Relaxed point defects in MoCaBa2O6 (Fm-3m)

Each is one defect in a periodic cell, named by the atoms that it adds and removes. Nearby atoms may have rearranged, and its site needn't be the most stable one. Unless it was free, the lattice is the bulk crystal's, which may come from another functional.

O in place of one Ba atom (Ba11Ca6Mo6O37, charge -4), loosely relaxed in r2SCAN+rVV10:
60
Lattice="8.3594 4.1797 -4.1797 4.1797 -8.3594 -4.1797 -4.1797 -4.1797 -8.3594" pbc="T T T"
Ba 6.108 -6.224 -14.569
O 6.165 -8.359 -12.681
O 4.014 -1.927 -12.714
Mo 4.201 -8.351 -12.492
O 2.331 -8.143 -12.45
O 4.334 -6.389 -12.452
Ca 4.189 -4.103 -12.504
Mo 0.061 -12.356 -12.365
O 8.213 -5.979 -12.382
O 6.441 -4.017 -12.393
O 0.117 -10.984 -11.023
O 4.422 -8.33 -10.628
O 0.045 -4.234 -10.636
O 8.453 -4.102 -10.559
O 4.276 -0.768 -10.63
Ba 6.295 -6.243 -10.465
Ba 2.125 -2.081 -10.488
Ba 2.08 -6.254 -10.399
Ba 6.385 -2.103 -10.447
O -0.097 -8.103 -10.189
O 4.119 -4.115 -10.23
Ca 4.296 0.191 -8.647
O -2.263 -4.286 -8.455
Ca 4.165 -8.394 -8.361
Mo 0.033 -8.317 -8.352
O 1.91 -8.305 -8.369
O 8.547 -6.473 -8.371
O 4.093 -6.071 -8.353
O 6.123 -4.306 -8.402
O 0.036 -1.855 -8.448
Ca 8.408 -4.178 -8.335
Ca -0.036 -4.11 -8.309
Mo 4.204 -4.131 -8.302
O 2.278 -4.043 -8.286
O 4.342 -2.233 -8.26
O 8.248 -1.925 -8.297
O 0.059 -6.351 -8.245
O 10.66 -4.012 -8.247
O 6.532 0.102 -8.232
O 4.262 -4.115 -6.406
O 8.451 0.007 -6.411
Ba 2.106 -6.303 -6.273
Ba 6.357 -6.319 -6.343
Ba 2.159 -2.093 -6.273
Ba 6.284 -2.068 -6.27
O 4.115 -8.548 -6.173
Ba 6.362 2.173 -6.236
O 0.109 -4.234 -6.06
O 8.289 -4.063 -6.083
O 4.15 -0.005 -6.135
O 4.308 -6.468 -4.987
Mo 0.043 -4.148 -4.19
O 0.309 -2.289 -4.18
O 4.059 -1.953 -4.227
O 6.105 -0.191 -4.213
Mo 4.194 -0.062 -4.227
O 2.289 0.147 -4.174
O 1.981 -4.408 -4.132
Ca 4.278 -4.495 -3.993
Ba 1.992 -2.041 -1.99

O in place of one Ba atom (Ba11Ca6Mo6O37, charge -1, atomic moments summing to 0.8 μB), loosely relaxed in r2SCAN+rVV10:
60
Lattice="8.3594 4.1797 -4.1797 4.1797 -8.3594 -4.1797 -4.1797 -4.1797 -8.3594" pbc="T T T"
Ba 6.209 -6.228 -14.614
O 6.149 -8.315 -12.763
O 4.249 -6.409 -12.66
Mo 4.193 -8.36 -12.534
O 2.321 -8.254 -12.476
Mo 8.356 -4.171 -12.531
Ca 4.171 -4.15 -12.513
O 8.245 -6.027 -12.255
O 6.417 -4.085 -12.333
O 4.173 -1.848 -12.264
O 4.42 -8.203 -10.671
O 0.109 -4.081 -10.614
O 8.482 -3.984 -10.578
O 4.488 0.221 -10.649
Ba 2.047 -6.28 -10.434
Ba 6.241 -6.211 -10.45
Ba 2.052 -2.105 -10.407
Ba 6.328 -2.126 -10.431
O 1.095 -11.285 -10.247
O -0.214 -8.412 -10.219
O 4.014 -4.326 -10.237
O -2.347 -4.231 -8.692
Ca 4.108 -8.416 -8.485
O 8.344 -6.457 -8.463
O 6.08 -4.175 -8.46
O 4.172 -2.251 -8.49
O 1.861 -8.258 -8.427
O -0.047 -6.387 -8.436
Ca 8.395 -4.173 -8.354
Mo 8.351 0.011 -8.351
Ca 4.225 0.065 -8.352
Mo 4.158 -4.17 -8.336
Ca -0.103 -4.116 -8.302
O 0.109 -1.873 -8.332
O 4.17 -6.102 -8.207
O 2.237 -4.161 -8.212
O 8.413 -1.931 -8.19
O 10.691 -4.195 -8.095
O 6.486 -0.105 -8.094
O 4.286 -4.05 -6.426
O 8.521 0.126 -6.396
Ba 2.008 -6.202 -6.315
Ba 6.316 -6.208 -6.309
Ba 2.073 -2.12 -6.258
Ba 6.164 1.991 -6.337
O 3.888 -8.653 -6.232
Ba 6.327 -2.116 -6.232
O 8.244 -4.269 -6.118
O 4.025 -0.121 -6.081
O -0.081 -4.359 -6.045
Mo 4.152 -8.39 -4.471
O 4.115 -6.531 -4.5
O 1.952 -4.227 -4.26
O 6.068 -0.002 -4.301
O 0.086 -2.304 -4.233
Mo 4.148 -0.027 -4.164
Ca 4.242 -4.285 -4.113
O 4.173 -1.941 -4.062
O 2.239 -0.005 -4.021
Ba 2.131 -2.176 -2.13

O in place of one Ba atom (Ba11Ca6Mo6O37, charge -3, atomic moments summing to 0.9 μB), loosely relaxed in r2SCAN+rVV10:
60
Lattice="8.3594 4.1797 -4.1797 4.1797 -8.3594 -4.1797 -4.1797 -4.1797 -8.3594" pbc="T T T"
Ba 6.151 -6.232 -14.584
O 6.162 -8.388 -12.674
O 4.029 -1.92 -12.68
Mo 0.061 -12.446 -12.465
Mo 4.199 -8.347 -12.492
O 2.334 -8.115 -12.459
O 4.366 -6.393 -12.48
Ca 4.193 -4.122 -12.507
O 8.213 -6.014 -12.427
O 6.448 -4.017 -12.385
O 0.258 -11.056 -11.12
O 4.416 -8.321 -10.627
O 0.077 -4.221 -10.627
O 8.454 -4.127 -10.574
O 4.259 -0.633 -10.621
Ba 6.295 -6.236 -10.467
Ba 2.108 -2.072 -10.46
Ba 2.09 -6.25 -10.389
Ba 6.375 -2.101 -10.448
O -0.111 -8.168 -10.214
O 4.092 -4.118 -10.233
O -2.259 -4.317 -8.503
O 0.012 -1.854 -8.455
Ca 4.279 0.109 -8.502
Ca 4.162 -8.388 -8.363
Mo 0.032 -8.341 -8.366
O 1.906 -8.321 -8.363
O 8.543 -6.464 -8.355
O 6.117 -4.312 -8.423
O 0.07 -6.369 -8.277
O 4.078 -6.07 -8.346
Ca 8.404 -4.173 -8.342
Ca -0.036 -4.112 -8.303
Mo 4.201 -4.138 -8.311
O 2.276 -4.033 -8.256
O 4.348 -2.236 -8.274
O 8.261 -1.925 -8.309
O 10.665 -4.016 -8.238
O 6.526 0.093 -8.179
O 4.29 -4.113 -6.413
O 8.49 -0.007 -6.405
Ba 2.083 -6.289 -6.267
Ba 6.345 -6.294 -6.322
Ba 2.134 -2.084 -6.272
Ba 6.313 -2.066 -6.274
Ba 6.338 2.153 -6.248
O 4.093 -8.504 -6.143
O 0.069 -4.236 -6.052
O 8.296 -4.076 -6.089
O 4.121 0.005 -6.117
O 4.276 -6.44 -4.866
O 1.976 -4.379 -4.158
Mo 0.034 -4.145 -4.182
O 0.282 -2.283 -4.158
O 4.045 -1.941 -4.211
O 6.101 -0.181 -4.237
Mo 4.193 -0.042 -4.203
Ca 4.26 -4.332 -4.076
O 2.287 0.153 -4.13
Ba 2.029 -2.071 -2.019

O in place of one Ba atom (Ba11Ca6Mo6O37, charge +1, atomic moments summing to 0.9 μB), loosely relaxed in r2SCAN+rVV10:
60
Lattice="8.3594 4.1797 -4.1797 4.1797 -8.3594 -4.1797 -4.1797 -4.1797 -8.3594" pbc="T T T"
Ba 6.325 -6.313 -14.436
O 2.287 -8.354 -12.623
O 6.131 -8.288 -12.56
O 4.469 -1.834 -12.62
Mo 4.164 -8.361 -12.513
O 4.142 -6.412 -12.471
O 8.355 -6.053 -12.542
O 6.423 -4.202 -12.467
Ca 4.172 -4.139 -12.487
O -0.002 -4.237 -10.661
O 3.987 -0.143 -10.698
O 4.252 -8.369 -10.647
O 8.316 -4.203 -10.612
Ba 2.111 -6.351 -10.47
Ba 6.238 -6.267 -10.453
Ba 6.241 -2.228 -10.434
Ba 2.037 -2.11 -10.435
O -0.115 -8.188 -10.243
O 4.075 -4.113 -10.243
O 8.417 -1.818 -8.669
O 10.564 -4.405 -8.625
Ca 0.107 -4.159 -8.49
O 0.116 -1.882 -8.548
Mo -0.001 -8.353 -8.364
Ca 4.152 -8.401 -8.366
O 4.191 -6.098 -8.409
Mo 12.318 -4.17 -8.369
O 6.089 -4.144 -8.391
Ca 8.323 -4.123 -8.37
Ca 4.244 0.021 -8.442
O 1.882 -8.194 -8.266
O 8.288 -6.429 -8.316
Mo 4.181 -4.183 -8.325
O 4.164 -2.262 -8.295
O -0.12 -6.355 -8.243
O 2.26 -4.18 -8.205
O 6.507 -0.12 -8.157
Mo 8.359 0.015 -8.135
O -2.105 -3.765 -7.864
O -1.81 -3.394 -6.571
O 4.266 -4.251 -6.423
O 8.616 -0.206 -6.381
Ba 6.093 2.071 -6.377
Ba 2.064 -6.237 -6.344
Ba 6.324 -6.175 -6.305
O -0.521 -3.754 -6.274
Ba 2.122 -1.978 -6.333
Ba 6.233 -2.146 -6.199
O 8.422 -4.017 -6.134
O 4.154 0.065 -6.143
O 4.582 -8.244 -5.98
O 1.793 -4.059 -4.576
O 4.241 -1.914 -4.251
O 6.092 0.105 -4.274
O 2.265 -0.054 -4.23
Mo 4.162 0.013 -4.235
O 3.895 -6.496 -4.135
Ca 4.172 -4.236 -4.141
O -0.045 -2.304 -3.909
Ba 2.166 -2.055 -2.088

O in place of one Ca atom (Ba12Ca5Mo6O37, charge +2), loosely relaxed in r2SCAN+rVV10:
60
Lattice="8.3594 4.1797 -4.1797 4.1797 -8.3594 -4.1797 -4.1797 -4.1797 -8.3594" pbc="T T T"
Ba 6.372 -6.368 -14.721
Mo 4.116 -8.382 -12.785
O 8.396 -6.029 -12.575
Ca 4.11 -4.232 -12.586
Mo 8.13 -4.177 -12.547
O 4.14 -1.941 -12.503
O 5.973 -8.381 -12.422
O 2.297 -8.344 -12.397
O 4.183 -6.533 -12.369
O 6.363 -4.102 -12.407
O 8.67 -4.196 -10.754
O 0.075 -4.214 -10.598
O 4.161 0.016 -10.578
Ba 2.034 -10.501 -10.502
Ba 2.11 -2.175 -10.503
Ba 2.1 -6.278 -10.449
Ba 6.061 -2.053 -10.431
Ba 6.099 -6.449 -10.281
O 4.078 -4.12 -10.298
O -0.002 -8.362 -10.224
O 4.173 -8.535 -10.142
O 3.859 -8.725 -8.713
O 2.443 -8.467 -8.522
Ca 8.343 -4.264 -8.509
O 6.104 -4.148 -8.512
O 0.224 -6.53 -8.364
O 4.171 -6.034 -8.381
Mo 4.166 -4.181 -8.381
Mo 8.35 -0.218 -8.395
O 8.394 -6.456 -8.305
O -2.275 -4.233 -8.323
Ca 0 -4.21 -8.346
O 10.6 -4.164 -8.28
O 2.267 -4.099 -8.256
O 4.227 -2.216 -8.329
O 8.39 -1.991 -8.348
O -0.057 -1.867 -8.346
Ca 4.124 0.033 -8.335
O 6.488 0.064 -8.332
O 8.396 0.175 -6.543
Ba 2.273 -6.394 -6.427
Ba 6.132 -6.405 -6.392
O 4.306 -4.179 -6.444
Ba 2.088 -2.081 -6.257
Ba 6.081 -2.075 -6.287
Ba 6.29 2.071 -6.296
O 8.289 -4.098 -6.201
O 4.137 0.029 -6.091
O 4.154 -8.352 -6.037
O -0.049 -4.063 -6.037
O 6.097 -0.041 -4.253
Ca 4.158 -4.185 -4.183
O 1.839 -4.031 -4.213
O 4.183 -1.938 -4.19
O -0.07 -1.779 -4.204
Mo 4.16 -0.017 -4.168
Mo 8.333 4.14 -4.2
O 4.16 -6.442 -4.142
O 2.305 0.012 -4.114
Ba 1.977 -1.937 -2.236

O in place of one Ca atom (Ba12Ca5Mo6O37, charge -2), loosely relaxed in r2SCAN+rVV10:
60
Lattice="8.3594 4.1797 -4.1797 4.1797 -8.3594 -4.1797 -4.1797 -4.1797 -8.3594" pbc="T T T"
Ba 6.246 -6.339 -14.678
O 6.106 -8.474 -12.838
Mo 4.214 -8.391 -12.579
O 4.273 -6.458 -12.591
O 7.963 -6.078 -12.48
Ca 4.116 -4.187 -12.526
Mo 8.072 -4.19 -12.51
O 4.121 -1.911 -12.433
O 2.3 -8.346 -12.342
O 6.31 -3.975 -12.115
O 4.423 -8.405 -10.731
O 8.656 -4.182 -10.696
Ba 2.267 -10.573 -10.582
O 0.327 -4.242 -10.649
O 4.418 0.068 -10.587
Ba 2.086 -2.112 -10.477
Ba 6.188 -6.401 -10.284
Ba 6.259 -1.973 -10.348
O -0.471 -8.364 -10.218
Ba 2.303 -6.521 -10.227
O 3.882 -4.204 -10.244
O 1.694 -8.83 -8.801
O 6.13 -4.114 -8.63
O 0.18 -6.532 -8.407
O -2.17 -4.291 -8.412
Ca 0.084 -4.254 -8.393
Ca 8.378 -4.19 -8.416
O 4.277 -2.214 -8.383
O -0.033 -1.969 -8.441
O 8.413 -6.435 -8.333
O 4.32 -5.995 -8.297
Mo -4.131 -4.188 -8.344
Mo 4.207 -4.156 -8.341
O 8.355 -1.924 -8.326
Ca 4.191 0.05 -8.338
O 10.669 -4.116 -8.229
O 6.492 0.064 -8.191
O 2.695 -8.032 -8.096
O 2.314 -4.115 -8.074
Ba 6.464 2.301 -6.498
O 4.442 -4.116 -6.42
O 8.632 0.028 -6.44
Ba 2.169 -6.268 -6.262
Ba 6.236 -6.334 -6.331
Ba 6.287 -2.082 -6.286
Ba 2.088 -2.036 -6.196
O -0.085 -4.258 -6.106
O 8.144 -4.181 -6.146
O 3.942 -0.025 -6.11
O 4.27 -8.375 -5.992
O 6.108 0.035 -4.547
O 1.972 -4.228 -4.36
O 4.292 -6.436 -4.157
Mo 0.072 -4.163 -4.168
O 0.103 -2.314 -4.246
O 4.19 -1.926 -4.19
Mo 4.239 -0.006 -4.19
Ca 4.224 -4.173 -4.127
O 2.37 0.05 -3.997
Ba 2.047 -1.943 -2.216

O in place of one Ca atom (Ba12Ca5Mo6O37, charge -1, atomic moments summing to 0.9 μB), loosely relaxed in r2SCAN+rVV10:
60
Lattice="8.3594 4.1797 -4.1797 4.1797 -8.3594 -4.1797 -4.1797 -4.1797 -8.3594" pbc="T T T"
Ba 6.237 -6.331 -14.677
O 6.102 -8.426 -12.772
Mo 4.193 -8.392 -12.558
O 4.273 -6.451 -12.559
O 8.206 -6.043 -12.487
Ca 4.146 -4.189 -12.53
Mo 8.145 -4.165 -12.489
O 4.11 -1.927 -12.469
O 2.278 -8.309 -12.381
O 6.378 -3.993 -12.181
O 4.356 -8.422 -10.715
O 8.738 -4.172 -10.694
Ba 2.222 -10.571 -10.585
O 0.268 -4.229 -10.638
O 4.378 0.049 -10.598
Ba 2.19 -6.328 -10.441
Ba 2.088 -2.092 -10.445
Ba 6.13 -6.43 -10.285
O 3.927 -4.183 -10.268
Ba 6.22 -1.983 -10.334
O -0.258 -8.358 -10.199
O 1.92 -8.734 -8.774
O 6.115 -4.171 -8.613
O -2.211 -4.307 -8.461
O 0.291 -6.529 -8.385
O 8.467 -6.442 -8.365
Mo -4.166 -4.198 -8.364
Ca 0.055 -4.245 -8.383
Ca 8.371 -4.185 -8.406
O 4.271 -2.223 -8.368
O -0.051 -1.961 -8.441
O 4.22 -6.009 -8.331
Mo 4.183 -4.165 -8.348
O 8.35 -1.925 -8.333
Ca 4.183 0.038 -8.345
O 2.915 -8.073 -8.151
O 10.651 -4.117 -8.194
O 6.471 0.038 -8.191
O 2.293 -4.073 -8.123
O 4.398 -4.137 -6.431
O 8.59 0.024 -6.431
Ba 6.22 -6.319 -6.327
Ba 6.292 -2.108 -6.287
Ba 6.353 2.101 -6.309
Ba 2.179 -6.235 -6.242
Ba 2.065 -2.034 -6.206
O -0.097 -4.252 -6.103
O 8.17 -4.194 -6.135
O 4 -0.006 -6.104
O 4.141 -8.395 -6.018
O 6.116 -0.043 -4.445
O 1.957 -4.225 -4.319
O 4.287 -6.445 -4.173
Mo 0.041 -4.155 -4.171
O 0.062 -2.315 -4.223
O 4.163 -1.926 -4.176
Mo 4.201 -0.005 -4.187
Ca 4.21 -4.179 -4.144
O 2.344 0.07 -4.016
Ba 1.985 -1.946 -2.242

O in place of one Mo atom (Ba12Ca6Mo5O37, charge +2), loosely relaxed in r2SCAN+rVV10:
60
Lattice="8.3594 4.1797 -4.1797 4.1797 -8.3594 -4.1797 -4.1797 -4.1797 -8.3594" pbc="T T T"
Ba 6.224 -6.211 -14.611
Mo 4.183 -8.355 -12.557
O 6.11 -8.371 -12.639
O 4.128 -6.447 -12.561
O 8.483 -6.137 -12.596
Mo 8.347 -4.206 -12.561
O 2.262 -8.418 -12.532
O 6.466 -4.374 -12.481
Ca 4.217 -4.126 -12.505
O 4.688 -1.835 -12.366
O 5.423 -0.648 -11.925
O 4.764 -0.126 -10.73
O 4.262 -8.349 -10.639
O -0.048 -4.158 -10.597
O 8.437 -4.224 -10.641
Ba 6.277 -6.308 -10.465
Ba 2.085 -6.247 -10.47
Ba 2.14 -10.35 -10.384
Ba 2.072 -2.144 -10.399
O -0.077 -8.4 -10.307
O 4.162 -4.212 -10.251
Ba 6.399 -2.306 -10.23
O 1.904 -8.283 -8.456
O 10.677 -3.984 -8.513
Ca 4.168 -8.332 -8.371
O -0.142 -6.468 -8.379
O 8.378 -6.425 -8.36
O 2.207 -4.181 -8.351
Ca 8.38 -4.176 -8.364
O 4.169 -2.286 -8.379
O -0.048 -1.939 -8.359
Ca 4.221 -0.032 -8.422
O 4.151 -6.093 -8.328
Ca -0.057 -4.194 -8.342
Mo 4.155 -4.193 -8.346
O 6.101 -4.228 -8.318
O 8.426 -1.898 -8.303
Mo 8.346 0.023 -8.33
O 6.466 -0.051 -8.154
Ba 6.306 -6.173 -6.368
Ba 1.961 -6.147 -6.394
O 4.158 -4.156 -6.446
O 8.488 0.064 -6.4
Ba 2.087 -2.072 -6.288
Ba 6.222 2.068 -6.321
Ba 6.274 -2.077 -6.23
O -0.144 -4.17 -6.067
O 8.375 -4.202 -6.117
O 4.12 -0.001 -6.093
O 3.948 -8.19 -6.041
O 3.707 -7.905 -4.632
O 3.983 -6.492 -4.418
O 1.903 -4.089 -4.251
Ca 4.168 -4.167 -4.205
O 4.252 -1.9 -4.166
Mo 4.18 0.014 -4.183
O 6.106 0.091 -4.17
O -0.072 -2.229 -4.143
O 2.26 -0.003 -4.112
Ba 2.125 -2.151 -2.17

O in place of one Mo atom (Ba12Ca6Mo5O37, charge -2, atomic moments summing to 1.8 μB), loosely relaxed in r2SCAN+rVV10:
60
Lattice="8.3594 4.1797 -4.1797 4.1797 -8.3594 -4.1797 -4.1797 -4.1797 -8.3594" pbc="T T T"
Ba 6.355 -6.266 -14.675
Mo 4.186 -8.393 -12.556
O 2.271 -8.343 -12.587
O 8.4 -6.095 -12.566
O 4.188 -6.472 -12.521
Ca 4.19 -4.28 -12.546
O 6.455 -4.235 -12.494
O 4.195 -2.14 -12.528
O 6.098 -8.353 -12.434
Ba 1.956 -10.591 -10.599
O 4.134 -8.369 -10.625
O 0.055 -4.186 -10.639
O 8.427 -4.215 -10.615
Ba 6.153 -1.926 -10.621
Ba 6.28 -6.274 -10.459
Ba 2.182 -2.066 -10.504
O 3.984 0.006 -10.539
Ba 2.105 -6.298 -10.442
O -0.039 -8.289 -10.269
O 4.176 -4.23 -10.269
Mo 0.015 -8.351 -8.353
Ca 4.158 -8.378 -8.384
O 1.909 -8.328 -8.43
O 8.428 -6.428 -8.386
O -2.091 -4.175 -8.363
Ca 0.063 -4.187 -8.36
O 2.295 -4.194 -8.352
Mo 4.206 -4.185 -8.355
Ca 8.312 -4.172 -8.36
O 10.574 -4.184 -8.351
O 4.181 -2.265 -8.386
O 0.039 -1.92 -8.36
O 8.422 -1.924 -8.365
O 6.447 -0.042 -8.388
O -0.001 -6.447 -8.312
O 4.195 -6.102 -8.339
O 6.104 -4.179 -8.347
O 11.952 -4.176 -8.347
Ca 4.178 0.008 -8.345
O 4.178 -4.134 -6.442
O 8.34 -0.045 -6.449
Ba 2.088 -2.078 -6.259
Ba 6.268 -2.07 -6.286
O 3.989 -8.36 -6.19
Ba 2.163 -6.305 -6.222
Ba 6.355 2.115 -6.245
Ba 6.087 -6.452 -6.081
O 0.024 -4.16 -6.09
O 8.452 -4.169 -6.097
O 4.166 0.019 -6.102
O 4.175 -6.208 -4.159
Mo 0.014 -4.184 -4.192
O 1.915 -4.139 -4.19
Ca 4.161 -4.065 -4.161
O -0.008 -2.273 -4.153
O 4.185 -1.875 -4.234
O 2.269 0.037 -4.16
Mo 4.189 0.034 -4.167
O 6.109 -0.04 -4.207
Ba 1.936 -1.942 -1.918

O in place of one Mo atom (Ba12Ca6Mo5O37, charge -4, atomic moments summing to 1.8 μB), loosely relaxed in r2SCAN+rVV10:
60
Lattice="8.3594 4.1797 -4.1797 4.1797 -8.3594 -4.1797 -4.1797 -4.1797 -8.3594" pbc="T T T"
Ba 6.444 -6.315 -14.7
O 2.273 -8.353 -12.61
Mo 4.197 -8.406 -12.583
O 4.179 -6.479 -12.559
Ca 4.205 -4.287 -12.558
O 8.377 -6.081 -12.499
O 6.463 -4.206 -12.466
O 4.087 -2.182 -12.543
O 6.105 -8.349 -12.41
O 4.131 -8.293 -10.67
Ba 6.054 -1.855 -10.685
Ba 1.842 -10.66 -10.644
O 0.049 -4.202 -10.621
O 8.46 -4.198 -10.602
Ba 2.103 -6.298 -10.454
Ba 6.288 -6.261 -10.471
Ba 2.298 -1.997 -10.544
O 4.084 0.006 -10.356
O -0.04 -8.314 -10.256
O 4.192 -4.209 -10.27
Ca 4.16 -8.392 -8.482
O 1.908 -8.325 -8.454
O 8.476 -6.427 -8.387
O 4.17 -6.099 -8.384
O -2.056 -4.166 -8.368
Ca 0.083 -4.185 -8.354
O 2.303 -4.177 -8.367
Mo 4.204 -4.187 -8.352
Ca 8.281 -4.174 -8.364
O 10.497 -4.182 -8.358
O 11.889 -4.175 -8.358
Mo 0.023 -8.337 -8.343
O 0.017 -6.441 -8.326
O 6.1 -4.202 -8.333
O 4.188 -2.269 -8.332
O 0.057 -1.918 -8.328
O 8.462 -1.936 -8.332
O 6.463 -0.076 -8.337
Ca 4.205 0.019 -8.251
O 8.373 -0.032 -6.459
O 4.063 -8.372 -6.373
O 4.166 -4.154 -6.44
Ba 6.288 -2.069 -6.273
Ba 2.219 -6.351 -6.187
Ba 2.106 -2.089 -6.238
Ba 6.446 2.163 -6.223
O 0.022 -4.223 -6.098
O 8.479 -4.16 -6.111
O 4.184 0.009 -6.059
Ba 5.966 -6.518 -6.022
O 4.06 -6.167 -4.168
Mo 0.023 -4.195 -4.202
O 1.908 -4.079 -4.209
O -0.046 -2.283 -4.235
O 4.137 -1.87 -4.235
O 6.106 -0.123 -4.184
O 2.273 0.067 -4.195
Ca 4.16 -4.058 -4.146
Mo 4.197 0.044 -4.133
Ba 1.84 -1.892 -1.879

O in place of one Mo atom (Ba12Ca6Mo5O37, charge +3, atomic moments summing to 0.9 μB), loosely relaxed in r2SCAN+rVV10:
60
Lattice="8.3594 4.1797 -4.1797 4.1797 -8.3594 -4.1797 -4.1797 -4.1797 -8.3594" pbc="T T T"
Ba 6.183 -6.196 -14.579
Mo 4.177 -8.36 -12.555
O 6.105 -8.389 -12.634
O 4.126 -6.454 -12.566
O 8.427 -6.127 -12.628
Mo 8.342 -4.195 -12.566
O 2.259 -8.419 -12.543
O 6.445 -4.303 -12.481
Ca 4.19 -4.187 -12.509
O 4.74 -1.789 -12.35
O 5.344 -0.642 -11.921
O 4.797 -0.157 -10.767
O 4.253 -8.354 -10.638
O -0.067 -4.17 -10.59
O 8.437 -4.236 -10.64
Ba 2.095 -6.251 -10.483
Ba 6.257 -6.304 -10.462
Ba 2.187 -10.293 -10.363
Ba 2.01 -2.192 -10.352
O -0.067 -8.387 -10.311
O 4.183 -4.179 -10.263
Ba 6.458 -2.366 -10.177
O 10.738 -4.029 -8.468
O 1.895 -8.276 -8.441
Ca 4.175 -8.321 -8.369
O -0.153 -6.455 -8.367
O 8.381 -6.428 -8.353
O 4.16 -6.083 -8.352
O 2.224 -4.181 -8.355
Mo 4.162 -4.187 -8.352
O 4.185 -2.274 -8.398
O -0.061 -1.946 -8.351
Ca 4.192 -0.028 -8.359
Ca -0.025 -4.192 -8.345
O 6.12 -4.225 -8.314
Ca 8.413 -4.192 -8.349
O 8.426 -1.9 -8.291
Mo 8.342 0.027 -8.343
O 6.444 -0.051 -8.229
O 4.161 -4.146 -6.457
Ba 6.328 -6.151 -6.387
Ba 1.966 -6.141 -6.399
O 8.428 0.095 -6.41
Ba 2.094 -2.062 -6.276
Ba 6.181 2.04 -6.341
Ba 6.256 -2.079 -6.226
O -0.151 -4.181 -6.081
O 8.384 -4.206 -6.112
O 4.125 0.008 -6.086
O 3.956 -8.196 -6.026
O 3.724 -7.897 -4.641
O 3.993 -6.508 -4.396
O 1.896 -4.109 -4.256
Ca 4.175 -4.166 -4.217
O -0.061 -2.227 -4.158
O 4.25 -1.9 -4.166
Mo 4.176 0.013 -4.177
O 2.258 0.007 -4.119
O 6.103 0.097 -4.15
Ba 2.176 -2.175 -2.24

O in place of one Mo atom (Ba12Ca6Mo5O37, charge +1, atomic moments summing to 0.9 μB), loosely relaxed in r2SCAN+rVV10:
60
Lattice="8.3594 4.1797 -4.1797 4.1797 -8.3594 -4.1797 -4.1797 -4.1797 -8.3594" pbc="T T T"
Ba 6.277 -6.24 -14.673
O 6.111 -8.356 -12.676
Mo 4.178 -8.353 -12.574
O 4.13 -6.438 -12.581
O 8.499 -6.125 -12.605
O 2.262 -8.38 -12.496
O 6.47 -4.389 -12.452
Ca 4.226 -4.142 -12.52
O 4.676 -1.882 -12.313
O 5.349 -0.66 -11.887
O 4.288 -8.334 -10.663
O 4.707 -0.193 -10.664
O 8.464 -4.208 -10.645
O -0.052 -4.146 -10.602
Ba 6.278 -6.311 -10.471
Ba 2.085 -6.238 -10.47
Ba 2.127 -2.077 -10.463
Ba 2.086 -10.37 -10.435
O -0.113 -8.356 -10.301
O 4.132 -4.214 -10.258
Ba 6.426 -2.299 -10.242
O 1.898 -8.261 -8.502
Mo -0.013 -8.371 -8.389
Ca 4.164 -8.337 -8.411
O -0.164 -6.455 -8.367
O 8.324 -6.424 -8.373
Mo 4.149 -4.188 -8.351
Ca 8.351 -4.177 -8.362
O 4.141 -2.281 -8.379
Ca 4.227 -0.02 -8.402
O 4.165 -6.093 -8.335
Ca -0.017 -4.195 -8.341
O 2.211 -4.213 -8.316
O 6.082 -4.217 -8.336
O 10.588 -4.166 -8.346
O -0.057 -1.935 -8.348
O 8.441 -1.895 -8.301
O 6.469 -0.066 -8.134
O 4.18 -4.142 -6.447
O 8.511 0.09 -6.414
Ba 2.078 -6.236 -6.3
Ba 6.228 -6.211 -6.328
Ba 2.084 -2.068 -6.3
Ba 6.274 2.131 -6.294
O 4.096 -8.346 -6.168
Ba 6.274 -2.069 -6.229
O -0.171 -4.2 -6.079
O 8.315 -4.214 -6.116
O 4.119 -0.002 -6.101
O 3.65 -7.879 -4.667
O 1.898 -4.06 -4.284
O 4.132 -6.367 -4.246
Mo -0.015 -4.151 -4.166
Ca 4.165 -4.126 -4.2
O -0.095 -2.237 -4.208
O 4.279 -1.876 -4.162
Mo 4.175 0.035 -4.186
O 6.11 0.128 -4.189
O 2.26 -0.033 -4.145
Ba 2.081 -2.103 -2.161

O in place of one Mo atom (Ba12Ca6Mo5O37, charge -1, atomic moments summing to 0.8 μB), loosely relaxed in r2SCAN+rVV10:
60
Lattice="8.3594 4.1797 -4.1797 4.1797 -8.3594 -4.1797 -4.1797 -4.1797 -8.3594" pbc="T T T"
Ba 6.345 -6.262 -14.641
O 2.262 -8.368 -12.585
Mo 4.179 -8.38 -12.555
O 6.095 -8.363 -12.467
O 4.174 -6.455 -12.535
O 8.359 -6.088 -12.524
Ca 4.186 -4.221 -12.548
O 6.45 -4.187 -12.5
O 4.115 -2.033 -12.543
O 4.147 -8.353 -10.636
O 0.022 -4.181 -10.622
O 8.419 -4.182 -10.608
Ba 6.159 -1.988 -10.553
Ba 1.958 -10.539 -10.533
Ba 2.091 -6.297 -10.459
Ba 6.281 -6.266 -10.451
Ba 2.179 -2.062 -10.478
O 4.091 0.013 -10.5
O -0.015 -8.342 -10.267
O 4.182 -4.19 -10.272
Ca 4.167 -8.374 -8.408
O 1.914 -8.34 -8.399
O -0.009 -6.437 -8.35
O 8.443 -6.433 -8.371
O 4.184 -6.097 -8.368
O -2.13 -4.187 -8.383
Ca 0.073 -4.184 -8.363
O 2.28 -4.187 -8.354
Mo 4.206 -4.183 -8.357
O 6.107 -4.185 -8.353
Ca 8.322 -4.176 -8.36
O 10.627 -4.173 -8.352
O 4.18 -2.268 -8.35
O 0.009 -1.923 -8.361
O 8.416 -1.928 -8.359
O 6.445 -0.037 -8.357
Mo 0.012 -8.345 -8.347
O 11.994 -4.158 -8.339
Ca 4.183 0.009 -8.316
O 8.356 -0.014 -6.453
O 4.181 -4.174 -6.442
Ba 6.278 -2.087 -6.273
Ba 6.358 2.112 -6.265
O 4.115 -8.36 -6.215
Ba 6.136 -6.372 -6.167
Ba 2.154 -6.294 -6.245
Ba 2.087 -2.083 -6.244
O -0.021 -4.187 -6.108
O 8.441 -4.169 -6.103
O 4.18 -0.002 -6.086
O 4.091 -6.318 -4.17
Mo 0.006 -4.189 -4.198
O 1.909 -4.133 -4.208
Ca 4.163 -4.13 -4.166
O -0.019 -2.272 -4.197
O 4.155 -1.902 -4.19
O 6.101 -0.064 -4.183
O 2.267 0.046 -4.176
Mo 4.184 0.018 -4.162
Ba 1.968 -2.013 -2.006
